Relaxed surfaces of Bi8Te3 (R-3m)

Miller indices refer to the conventional cell with roughly a = 4.5 Å, c = 67.2 Å. A slab's termination, or an adsorbate's site, needn't be the most stable one. Unless it was free, the lattice is the bulk crystal's, which may come from another functional.

A (01-18) slab (24 Bi and 9 Te atoms), relaxed in r2SCAN+D4 with the first 13 atoms held:
33
Lattice="4.4756 0 0 0 24.7366 0 0 0 24.9096" pbc="T T F"
Bi 0 4.07 10.637
Bi 2.238 1.227 10.751
Bi 0 23.94 11.243
Te 2.238 21.055 11.338
Bi 0 18.986 11.809
Te 2.238 16.639 12.151
Bi 0 14.292 12.494
Te 2.238 12.223 12.965
Bi 0 9.337 13.059
Bi 2.238 7.314 13.551
Bi 0 4.472 13.666
Bi 2.238 2.45 14.158
Bi 0 24.344 14.273
Bi 0 3.363 7.566
Bi 2.238 1.324 7.702
Te 0 22.862 8.224
Bi 2.238 20.83 8.293
Te 0 18.407 8.757
Bi 2.238 16.087 9.061
Te 0 14.021 9.348
Bi 2.238 11.237 9.937
Bi 0 9.201 9.994
Bi 2.238 6.142 10.422
Bi 2.238 22.267 14.47
Te 0 19.33 14.91
Bi 2.238 17.249 15.221
Te 0 14.914 15.5
Bi 2.238 12.428 16.045
Te 0 10.455 16.253
Bi 0 5.28 16.735
Bi 2.238 7.295 16.674
Bi 2.238 2.26 17.22
Bi 0 0.22 17.313
